Relaxed point defects in CsCdBr3 (P63/mmc)

Each is one defect in a periodic cell, named by the atoms that it adds and removes. Nearby atoms may have rearranged, and its site needn't be the most stable one. Unless it was free, the lattice is the bulk crystal's, which may come from another functional.

Se in place of one Br atom (Br29Cd10Cs10Se, charge -1), relaxed in r2SCAN+rVV10:
50
Lattice="3.8183 -6.6135 6.6562 11.4548 6.6135 0 0 13.2269 6.6562" pbc="T T T"
Cd 0.015 0.153 0.077
Cs 3.702 2.129 1.663
Br 7.598 2.2 1.667
Br 9.464 5.407 1.657
Br 5.715 5.483 1.654
Se 11.459 8.811 1.658
Cd 11.459 6.77 3.249
Cd 3.806 6.629 3.31
Cs 11.457 10.93 4.847
Br 3.826 4.385 4.95
Cs 7.667 4.43 4.922
Br 11.447 4.496 4.902
Br 5.716 1.11 4.975
Br 9.564 1.138 4.993
Br 1.876 7.719 4.976
Br 5.737 7.723 4.964
Cs 3.793 11.033 5.05
Br 7.633 11.002 4.998
Br 9.581 14.336 5
Cs 3.786 -2.27 5.06
Br 1.988 1.111 5.125
Br 9.467 7.74 5.116
Cd 3.82 6.584 6.638
Cd 7.636 0.019 6.65
Cd 11.444 6.635 6.652
Cd 7.653 13.214 6.664
Br 5.694 -1.079 8.304
Cs 11.567 2.144 8.299
Cs 3.806 2.199 8.308
Br 7.65 2.241 8.312
Br 5.742 5.451 8.295
Br 9.544 5.47 8.339
Br 13.363 5.503 8.336
Br 3.853 8.805 8.261
Cs 7.648 8.799 8.321
Br 1.997 12.017 8.325
Br 5.734 12.083 8.327
Br 9.591 12.124 8.329
Br 13.361 12.083 8.299
Cs 11.468 15.478 8.332
Br 11.446 8.856 8.373
Cd 3.823 6.612 9.983
Cd 11.453 6.617 9.99
Cd 7.647 13.215 9.983
Br 5.803 7.731 11.511
Br 13.298 14.357 11.512
Br 3.819 4.48 11.736
Br 9.543 7.73 11.67
Br 7.653 11.007 11.657
Cs 11.492 11.043 11.72

Se in place of one Br atom (Br29Cd10Cs10Se, charge +1), loosely relaxed in r2SCAN+rVV10:
50
Lattice="3.8183 -6.6135 6.6562 11.4548 6.6135 0 0 13.2269 6.6562" pbc="T T T"
Br 9.486 5.475 1.623
Br 1.995 -0.757 1.671
Se 0.447 2.01 1.723
Cs 4.068 2.328 1.712
Br 5.683 5.485 1.662
Cd 7.648 0.003 3.34
Cd 3.753 6.67 3.31
Cd 11.295 6.602 3.364
Cs 3.839 -2.172 4.782
Br 5.688 1.158 4.932
Br 13.282 1.208 4.938
Cs 7.559 4.422 4.939
Br 5.688 7.795 4.941
Br 9.576 14.279 4.897
Br 7.615 -2.196 5.011
Br 9.539 1.143 4.999
Br 3.773 4.424 4.971
Br 11.413 4.457 4.966
Br 1.833 7.77 4.983
Br 9.404 7.834 4.963
Br 7.645 11.053 4.953
Cs 3.74 11.076 5.073
Cs 11.532 11.028 5.198
Br 1.964 0.996 5.327
Cd 7.581 0.05 6.642
Cd 15.138 0.077 6.564
Cd 3.793 6.671 6.617
Cd 11.26 6.769 6.583
Cd 7.699 13.2 6.695
Br 3.72 8.936 8.244
Br 5.665 -1.013 8.298
Cs 11.193 1.961 8.256
Cs 3.898 2.347 8.307
Br 7.592 2.301 8.292
Br 9.798 5.379 8.325
Br 5.774 5.602 8.251
Br 5.737 12.127 8.313
Br 13.351 12.143 8.324
Br 7.745 15.44 8.292
Cs 11.452 15.457 8.281
Br 14.089 3.807 8.378
Br 11.504 8.798 8.424
Cs 7.549 8.877 8.372
Br 9.599 12.073 8.35
Cd 3.803 6.691 9.928
Cd 11.25 6.744 10.153
Br 5.71 7.781 11.511
Br 3.787 4.456 11.661
Cs 11.433 11.066 11.671
Br 9.432 7.783 11.788

Se in place of one Br atom (Br29Cd10Cs10Se, charge +3), loosely relaxed in r2SCAN+rVV10:
50
Lattice="3.8183 -6.6135 6.6562 11.4548 6.6135 0 0 13.2269 6.6562" pbc="T T T"
Br 1.867 -0.976 1.639
Cs 4.135 1.931 1.721
Br 5.409 5.32 1.733
Br 9.471 5.54 1.775
Cd 11.421 6.446 3.414
Cd 3.904 6.653 3.552
Cs 3.921 -1.825 4.37
Br 9.488 7.832 4.793
Br 7.713 11.054 4.815
Br 9.588 14.321 4.78
Br 1.832 1.199 4.879
Br 9.679 1.139 4.96
Br 5.798 1.156 4.955
Br 1.876 7.702 5.024
Cs 3.842 11.053 5.027
Br 3.798 4.433 5.147
Cs 7.63 4.412 5.071
Br 5.768 7.79 5.134
Br 11.564 4.414 5.187
Cs 11.523 11.086 5.275
Br 13.415 1.414 5.48
Cd 7.741 -0.004 6.5
Cd 11.244 6.737 6.533
Cd 7.786 13.247 6.574
Cd 11.355 19.645 6.684
Cd 3.806 6.664 6.806
Se 3.766 -3.55 7.326
Br 5.879 12.059 8.146
Br 5.541 -2.126 8.202
Br 7.763 15.464 8.247
Cs 11.458 15.457 8.238
Br 7.344 1.973 8.331
Br 9.606 5.451 8.282
Br 11.587 8.733 8.262
Cs 7.695 8.861 8.313
Br 9.674 12.114 8.251
Cs 10.964 1.903 8.394
Cs 3.781 2.426 8.363
Br 3.781 8.934 8.41
Br 5.803 5.652 8.488
Br 13.552 4.167 8.627
Br 13.363 12.291 8.574
Cd 7.762 13.256 9.89
Cd 11.235 6.719 10.046
Cd 3.9 6.804 10.111
Br 3.834 4.424 11.595
Cs 11.455 11.017 11.631
Br 7.664 11.052 11.551
Br 9.446 7.798 11.693
Br 5.586 8.034 11.969

Se in place of one Br atom (Br29Cd10Cs10Se, atomic moments summing to 0.6 μB), relaxed in r2SCAN+rVV10:
50
Lattice="3.8183 -6.6135 6.6562 11.4548 6.6135 0 0 13.2269 6.6562" pbc="T T T"
Cs 3.967 2.264 1.635
Br 1.954 -0.886 1.654
Br 5.725 5.504 1.667
Br 9.459 5.495 1.65
Se 11.638 8.796 1.683
Cd 3.789 6.622 3.323
Cd 11.333 6.72 3.346
Cs 3.82 -2.183 4.909
Br 13.284 1.17 4.909
Br 11.427 4.427 4.876
Br 5.717 1.117 4.95
Br 9.561 1.123 5
Br 3.808 4.389 4.984
Cs 7.619 4.414 4.976
Br 1.867 7.735 4.982
Br 5.72 7.736 4.974
Br 7.635 10.951 5.02
Cs 3.785 11.063 5.023
Br 9.61 14.266 4.966
Br 1.94 1.079 5.109
Br 9.481 7.727 5.113
Cs 11.487 10.97 5.055
Cd 7.623 0.012 6.644
Cd 15.155 0.124 6.641
Cd 3.803 6.628 6.643
Cd 11.485 6.534 6.675
Cd 7.671 13.197 6.651
Br 5.702 -1.091 8.299
Cs 11.377 2.128 8.329
Cs 3.829 2.184 8.299
Br 7.609 2.237 8.307
Br 13.401 5.254 8.318
Br 9.555 5.437 8.329
Br 5.737 5.519 8.301
Br 3.771 8.89 8.263
Br 5.738 12.106 8.323
Br 9.602 12.088 8.328
Br 13.355 12.106 8.322
Br 7.691 15.433 8.295
Cs 11.463 15.491 8.282
Br 11.528 8.746 8.378
Cs 7.648 8.805 8.363
Cd 11.499 6.511 9.992
Cd 3.812 6.656 9.963
Cd 7.668 13.214 9.977
Br 9.563 7.695 11.644
Br 5.732 7.78 11.551
Cs 11.474 11.003 11.641
Br 3.8 4.469 11.714
Br 7.663 11 11.655

Se in place of one Br atom (Br29Cd10Cs10Se, charge +2, atomic moments summing to 0.7 μB), loosely relaxed in r2SCAN+rVV10:
50
Lattice="3.8183 -6.6135 6.6562 11.4548 6.6135 0 0 13.2269 6.6562" pbc="T T T"
Br 1.855 -1.075 1.662
Cs 3.945 2.251 1.721
Br 5.646 5.444 1.689
Br 9.452 5.547 1.787
Cd 7.662 0.047 3.315
Cd 11.405 6.383 3.431
Cd 3.735 6.601 3.367
Cs 3.885 -1.826 4.509
Br 1.75 1.254 4.77
Br 7.758 11.063 4.848
Br 5.718 1.209 4.949
Br 9.411 7.728 4.885
Br 9.566 14.353 4.905
Br 7.577 -2.162 4.959
Br 9.552 1.146 5.013
Cs 7.545 4.414 5.043
Br 5.688 7.753 5.008
Cs 3.835 11.016 5.015
Br 13.349 1.222 5.1
Br 3.785 4.422 5.096
Br 1.868 7.766 5.053
Br 11.642 4.418 5.313
Cs 11.54 11.147 5.31
Cd 11.227 6.767 6.563
Cd 7.734 13.247 6.647
Cd 7.572 0.013 6.656
Cd 3.81 6.662 6.715
Cd 11.327 19.611 6.711
Se 4.078 -4.148 7.139
Br 5.755 12.165 8.197
Br 5.641 -1.088 8.327
Cs 11.046 2.021 8.336
Br 7.538 2.237 8.334
Br 11.771 8.696 8.288
Cs 7.579 8.891 8.298
Br 9.588 12.062 8.337
Cs 11.445 15.373 8.273
Br 7.721 15.471 8.296
Cs 3.964 2.357 8.368
Br 9.6 5.526 8.359
Br 5.788 5.639 8.424
Br 3.786 8.909 8.365
Br 13.354 12.171 8.444
Br 14.081 3.566 8.693
Cd 3.823 6.717 10.035
Cd 11.263 6.744 10.108
Br 3.789 4.399 11.632
Br 9.455 7.819 11.724
Cs 11.377 11.066 11.68
Br 5.73 7.827 11.759
